Relaxed structures: Pnnm InS(100) on Pm-3m BaSnO3(100)

2 cells of InS(100) on 5 of BaSnO3(100), with [001] along [010]; the film is strained by +4.3% and −3.7% in the plane and +0.4% along its normal. The learned potential PET-MAD placed the film on the substrate, for up to three pairs of terminations. DFT then relaxed up to 6 Å on each side of the interface, with the rest of the substrate held and the rest of the film rigid, and the same atoms of each slab alone.

The interface (25 Ba, 40 In, 75 O, 40 S and 25 Sn atoms), relaxed in r2SCAN+rVV10:
205
Lattice="4.1233 0 0 0 20.6164 0 0 0 60.48" pbc="T T F"
O 2.064 -0.002 6.973
Sn 2.06 2.06 6.991
O 4.122 2.059 6.973
O 2.064 4.122 6.973
Sn 2.06 6.184 6.991
O 4.122 6.182 6.973
O 2.064 8.245 6.973
Sn 2.06 10.307 6.991
O 4.122 10.306 6.973
O 2.064 12.368 6.973
Sn 2.06 14.43 6.991
O 4.122 14.429 6.973
O 2.064 16.491 6.973
Sn 2.06 18.553 6.991
O 4.122 18.552 6.973
O 2.062 2.061 9.018
Ba 4.122 4.12 8.964
O 2.062 6.184 9.018
Ba 4.122 8.243 8.964
O 2.062 10.307 9.018
Ba 4.122 12.366 8.964
O 2.062 14.43 9.018
Ba 4.122 16.49 8.964
O 2.062 18.554 9.018
Ba 4.122 20.613 8.964
O 2.064 -0.002 11.074
O 0.001 2.061 11.074
Sn 2.062 2.06 11.079
O 2.064 4.122 11.074
O 0.001 6.184 11.074
Sn 2.062 6.183 11.079
O 2.064 8.245 11.074
O 0.001 10.308 11.074
Sn 2.062 10.306 11.079
O 2.064 12.368 11.074
O 0.001 14.431 11.074
Sn 2.062 14.43 11.079
O 2.064 16.491 11.074
O 0.001 18.554 11.074
Sn 2.062 18.553 11.079
Ba 0 0 13.134
O 2.062 2.062 13.134
Ba 0 4.123 13.134
O 2.062 6.185 13.134
Ba 0 8.246 13.134
O 2.062 10.308 13.134
Ba 0 12.37 13.134
O 2.062 14.431 13.134
Ba 0 16.493 13.134
O 2.062 18.555 13.134
O 2.062 0 15.196
O 0 2.062 15.196
Sn 2.062 2.062 15.196
O 2.062 4.123 15.196
O 0 6.185 15.196
Sn 2.062 6.185 15.196
O 2.062 8.246 15.196
O 0 10.308 15.196
Sn 2.062 10.308 15.196
O 2.062 12.37 15.196
O 0 14.431 15.196
Sn 2.062 14.431 15.196
O 2.062 16.493 15.196
O 0 18.555 15.196
Sn 2.062 18.555 15.196
Ba 0 0 17.257
O 2.062 2.062 17.257
Ba 0 4.123 17.257
O 2.062 6.185 17.257
Ba 0 8.246 17.257
O 2.062 10.308 17.257
Ba 0 12.37 17.257
O 2.062 14.431 17.257
Ba 0 16.493 17.257
O 2.062 18.555 17.257
O 2.062 0 19.319
O 0 2.062 19.319
Sn 2.062 2.062 19.319
O 2.062 4.123 19.319
O 0 6.185 19.319
Sn 2.062 6.185 19.319
O 2.062 8.246 19.319
O 0 10.308 19.319
Sn 2.062 10.308 19.319
O 2.062 12.37 19.319
O 0 14.431 19.319
Sn 2.062 14.431 19.319
O 2.062 16.493 19.319
O 0 18.555 19.319
Sn 2.062 18.555 19.319
O 2.061 2.059 21.38
Ba 0 4.122 21.363
O 2.062 6.179 21.378
Ba 0 8.242 21.359
O 2.062 10.305 21.373
Ba 0 12.369 21.356
O 2.062 14.432 21.374
Ba 0 16.498 21.365
O 2.062 18.558 21.382
Ba 0 20.611 21.369
O 2.061 -0.002 23.44
O 0 2.06 23.433
O 2.061 4.121 23.431
O 0 6.192 23.425
O 2.062 8.242 23.422
O 0 10.291 23.413
Sn 2.061 10.302 23.446
O 2.062 12.365 23.413
O 0 14.433 23.416
Sn 2.061 14.43 23.447
O 2.062 16.491 23.428
O 0 18.548 23.434
Sn 2.061 2.058 23.457
Sn 2.061 6.183 23.457
Sn 2.061 18.552 23.468
Ba 4.122 0.001 25.406
Ba 4.122 4.126 25.378
Ba 4.122 8.251 25.369
Ba 4.122 12.356 25.351
Ba 4.122 16.466 25.389
O 2.061 2.06 25.495
O 2.062 6.193 25.495
O 2.062 10.291 25.48
O 2.062 14.438 25.479
O 2.062 18.545 25.503
S 4.12 2.239 28.164
S 0 13.314 28.473
In 2.058 2.248 29.467
In 2.061 12.795 29.668
S 2.061 10.5 30.712
S 2.067 0.083 30.805
In 2.019 4.524 31.229
In 2.061 14.933 31.519
S 4.087 5.957 31.796
S 0 16.304 32.142
In 0 10.368 32.214
In 0.006 0.072 32.276
S 0.009 2.466 33.116
S 0.002 12.719 33.164
In 4.112 7.862 33.437
In 0.001 18.288 33.651
In 2.071 2.658 34.669
In 2.063 12.937 34.705
S 2.051 7.383 34.909
S 2.063 17.766 35.114
S 2.066 0.299 35.425
S 2.065 10.569 35.426
In 2.063 5.12 35.912
In 2.063 15.428 35.912
In 0.005 10.276 36.95
In 0.005 20.584 36.95
S 0.001 5.422 37.453
S 0.001 15.731 37.453
S 4.122 2.348 37.665
S 4.122 12.656 37.665
In 0 7.803 38.159
In 0 18.111 38.159
In 2.06 2.648 39.205
In 2.06 12.956 39.205
S 2.062 7.498 39.7
S 2.062 17.807 39.7
S 2.065 0.267 39.914
S 2.065 10.575 39.914
In 2.063 5.12 40.418
In 2.063 15.428 40.418
In 0.005 10.276 41.456
In 0.005 20.584 41.456
S 0.001 5.422 41.959
S 0.001 15.731 41.959
S 4.122 2.348 42.171
S 4.122 12.656 42.171
In 0 7.803 42.664
In 0 18.111 42.664
In 2.06 2.648 43.711
In 2.06 12.956 43.711
S 2.062 7.498 44.205
S 2.062 17.807 44.205
S 2.065 0.267 44.419
S 2.065 10.575 44.419
In 2.063 5.12 44.923
In 2.063 15.428 44.923
In 0.005 10.276 45.961
In 0.005 20.584 45.961
S 0.001 5.422 46.464
S 0.001 15.731 46.464
S 4.122 2.348 46.676
S 4.122 12.656 46.676
In 0.002 7.793 47.152
In 0.002 18.101 47.152
In 2.059 2.787 48.181
In 2.059 13.095 48.181
S 2.064 7.564 48.699
S 2.064 17.872 48.699
S 2.077 0.637 49.438
S 2.077 10.945 49.438
In 2.066 5.181 49.565
In 2.066 15.489 49.565
In 0.019 9.693 50.383
In 0.019 20.001 50.383
S 0.003 5.273 51.057
S 0.003 15.581 51.057
In 0.004 7.506 52.26
In 0.004 17.814 52.26
S 2.066 7.807 53.515
S 2.066 18.115 53.515

The strained slab of Pnnm InS(100) alone (40 In and 40 S atoms), relaxed in r2SCAN+rVV10:
80
Lattice="4.1233 0 0 0 20.6164 0 0 0 38.4" pbc="T T F"
S 0.003 2.527 6.56
S 0.004 12.834 6.561
In 2.064 2.31 7.825
In 2.066 12.618 7.827
S 2.065 0.099 9.091
S 2.065 10.407 9.092
In 2.065 4.52 9.661
In 2.076 14.829 9.663
S 0.003 5.845 10.442
S 0.013 16.154 10.443
In 0.003 0.011 10.558
In 0.003 10.318 10.558
S 0.004 2.381 11.456
S 0.002 12.688 11.457
In 0.001 7.881 11.883
In 0.004 18.191 11.883
In 2.065 2.611 12.986
In 2.064 12.919 12.987
S 2.063 7.404 13.374
S 2.065 17.712 13.373
S 2.066 0.251 13.737
S 2.066 10.559 13.737
In 2.064 5.082 14.211
In 2.064 15.39 14.211
In 0.006 10.238 15.249
In 0.006 20.546 15.249
S 0.002 5.384 15.752
S 0.002 15.692 15.752
S 0 2.309 15.964
S 0 12.618 15.964
In 0.001 7.764 16.458
In 0.001 18.072 16.458
In 2.061 2.609 17.504
In 2.061 12.918 17.504
S 2.063 7.46 17.999
S 2.063 17.768 17.999
S 2.066 0.229 18.213
S 2.066 10.537 18.213
In 2.064 5.082 18.717
In 2.064 15.39 18.717
In 0.006 10.238 19.755
In 0.006 20.546 19.755
S 0.002 5.384 20.257
S 0.002 15.692 20.257
S 0 2.309 20.47
S 0 12.618 20.47
In 0.001 7.764 20.963
In 0.001 18.072 20.963
In 2.061 2.609 22.009
In 2.061 12.918 22.009
S 2.063 7.46 22.504
S 2.063 17.768 22.504
S 2.066 0.229 22.718
S 2.066 10.537 22.718
In 2.064 5.082 23.222
In 2.064 15.39 23.222
In 0.006 10.238 24.26
In 0.006 20.546 24.26
S 0.002 5.384 24.763
S 0.002 15.692 24.763
S 0 2.309 24.975
S 0 12.618 24.975
In 0.003 7.754 25.451
In 0.003 18.062 25.451
In 2.06 2.748 26.48
In 2.06 13.057 26.48
S 2.065 7.525 26.998
S 2.065 17.833 26.998
S 2.078 0.599 27.737
S 2.078 10.907 27.737
In 2.067 5.143 27.864
In 2.067 15.451 27.864
In 0.02 9.654 28.682
In 0.02 19.962 28.682
S 0.004 5.234 29.356
S 0.004 15.543 29.356
In 0.005 7.468 30.558
In 0.005 17.776 30.558
S 2.067 7.769 31.814
S 2.067 18.077 31.814

The interface (25 Ba, 40 In, 75 O, 40 S and 25 Sn atoms), relaxed in r2SCAN+rVV10:
205
Lattice="4.1233 0 0 0 20.6164 0 0 0 60.48" pbc="T T F"
O 2.059 2.06 7.254
O 2.059 6.183 7.254
O 2.059 10.307 7.254
O 2.059 14.43 7.254
O 2.059 18.553 7.254
Ba 0.001 -0.001 7.378
Ba 0.001 4.122 7.378
Ba 0.001 8.245 7.378
Ba 0.001 12.369 7.378
Ba 0.001 16.492 7.378
O 2.062 -0.002 9.315
O 0 2.06 9.315
Sn 2.061 2.059 9.293
O 2.062 4.122 9.315
O 0 6.183 9.315
Sn 2.061 6.183 9.293
O 2.062 8.245 9.315
O 0 10.307 9.315
Sn 2.061 10.306 9.293
O 2.062 12.368 9.315
O 0 14.43 9.315
Sn 2.061 14.429 9.293
O 2.062 16.491 9.315
O 0 18.553 9.315
Sn 2.061 18.552 9.293
O 2.061 2.062 11.364
Ba 4.121 4.12 11.393
O 2.061 6.185 11.364
Ba 4.121 8.244 11.393
O 2.061 10.309 11.364
Ba 4.121 12.367 11.393
O 2.061 14.432 11.364
Ba 4.121 16.49 11.393
O 2.061 18.555 11.364
Ba 4.121 20.614 11.393
O 2.062 0 13.427
O 0 2.062 13.427
Sn 2.062 2.062 13.427
O 2.062 4.123 13.427
O 0 6.185 13.427
Sn 2.062 6.185 13.427
O 2.062 8.246 13.427
O 0 10.308 13.427
Sn 2.062 10.308 13.427
O 2.062 12.37 13.427
O 0 14.431 13.427
Sn 2.062 14.431 13.427
O 2.062 16.493 13.427
O 0 18.555 13.427
Sn 2.062 18.555 13.427
Ba 0 0 15.489
O 2.062 2.062 15.489
Ba 0 4.123 15.489
O 2.062 6.185 15.489
Ba 0 8.246 15.489
O 2.062 10.308 15.489
Ba 0 12.37 15.489
O 2.062 14.431 15.489
Ba 0 16.493 15.489
O 2.062 18.555 15.489
O 2.062 0 17.551
O 0 2.062 17.551
Sn 2.062 2.062 17.551
O 2.062 4.123 17.551
O 0 6.185 17.551
Sn 2.062 6.185 17.551
O 2.062 8.246 17.551
O 0 10.308 17.551
Sn 2.062 10.308 17.551
O 2.062 12.37 17.551
O 0 14.431 17.551
Sn 2.062 14.431 17.551
O 2.062 16.493 17.551
O 0 18.555 17.551
Sn 2.062 18.555 17.551
Ba 0 0 19.612
O 2.062 2.062 19.612
Ba 0 4.123 19.612
O 2.062 6.185 19.612
Ba 0 8.246 19.612
O 2.062 10.308 19.612
Ba 0 12.37 19.612
O 2.062 14.431 19.612
Ba 0 16.493 19.612
O 2.062 18.555 19.612
O 2.061 4.114 21.624
O 4.123 6.184 21.634
O 2.061 8.253 21.649
Sn 2.061 10.307 21.649
O 0 10.352 21.644
O 0 2.004 21.661
Sn 2.061 2.075 21.668
Sn 2.061 6.178 21.665
O 2.061 12.398 21.655
Sn 2.061 14.431 21.677
O 0 14.463 21.698
O 2.061 16.504 21.716
O 0 18.534 21.742
Sn 2.061 18.558 21.718
O 2.061 20.591 21.723
O 2.061 2.071 23.71
O 2.061 6.122 23.702
Ba 4.122 8.201 23.719
O 2.061 10.449 23.672
Ba 4.123 12.321 23.729
Ba 4.123 16.488 23.732
Ba 4.123 0.067 23.762
Ba 4.122 4.173 23.792
O 2.061 14.493 23.776
O 2.061 18.454 23.901
O 2.061 8.289 25.421
O 2.061 0.083 25.687
O 4.122 2.048 25.745
Sn 2.061 2.136 25.748
O 4.122 6.209 25.658
Sn 2.061 10.257 25.686
O 2.061 4.132 25.756
Sn 2.06 6.21 25.782
O 4.123 10.3 25.755
O 2.061 12.304 25.772
Sn 2.061 14.274 25.8
O 4.122 14.559 25.909
O 4.122 18.181 25.91
Sn 2.06 18.732 25.97
O 2.061 16.176 26.462
In 4.122 16.626 27.498
S 2.055 7.146 28.124
S 2.059 18.296 28.388
In 4.117 6.685 29.392
S 4.117 14.848 29.351
In 4.108 0.027 29.753
S 4.115 4.346 30.062
In 4.115 9.248 30.487
S 2.053 10.707 30.615
In 2.055 14.942 30.885
In 2.053 4.323 31.62
S 2.048 20.351 31.692
S 2.054 17.18 31.927
S 2.053 6.834 32.152
In 2.053 12.564 32.385
In 2.05 1.861 32.797
In 4.115 17.472 33.458
In 4.114 7.117 33.675
S 4.114 11.855 33.782
S 4.112 1.704 34.331
S 4.116 15.089 34.34
S 4.115 4.771 34.364
In 4.114 9.595 34.83
In 4.114 19.903 34.83
In 2.055 4.443 35.868
In 2.055 14.751 35.868
S 2.051 9.898 36.371
S 2.051 20.206 36.371
S 2.05 6.823 36.583
S 2.05 17.131 36.583
In 2.05 1.97 37.077
In 2.05 12.278 37.077
In 4.11 7.123 38.123
In 4.11 17.431 38.123
S 4.113 1.665 38.618
S 4.113 11.974 38.618
S 4.115 4.742 38.832
S 4.115 15.05 38.832
In 4.114 9.595 39.336
In 4.114 19.903 39.336
In 2.055 4.443 40.374
In 2.055 14.751 40.374
S 2.051 9.898 40.876
S 2.051 20.206 40.876
S 2.05 6.823 41.089
S 2.05 17.131 41.089
In 2.05 1.97 41.582
In 2.05 12.278 41.582
In 4.11 7.123 42.629
In 4.11 17.431 42.629
S 4.113 1.665 43.123
S 4.113 11.974 43.123
S 4.115 4.742 43.337
S 4.115 15.05 43.337
In 4.114 9.595 43.841
In 4.114 19.903 43.841
In 2.055 4.443 44.879
In 2.055 14.751 44.879
S 2.051 9.898 45.382
S 2.051 20.206 45.382
S 2.05 6.823 45.594
S 2.05 17.131 45.594
In 2.053 1.959 46.07
In 2.053 12.268 46.07
In 4.109 7.262 47.099
In 4.109 17.57 47.099
S 4.114 1.731 47.617
S 4.114 12.039 47.617
S 0.004 5.112 48.356
S 0.004 15.42 48.356
In 4.116 9.656 48.483
In 4.116 19.965 48.483
In 2.07 3.86 49.301
In 2.07 14.168 49.301
S 2.053 9.748 49.975
S 2.053 20.056 49.975
In 2.054 1.673 51.178
In 2.054 11.981 51.178
S 4.117 1.974 52.433
S 4.117 12.282 52.433
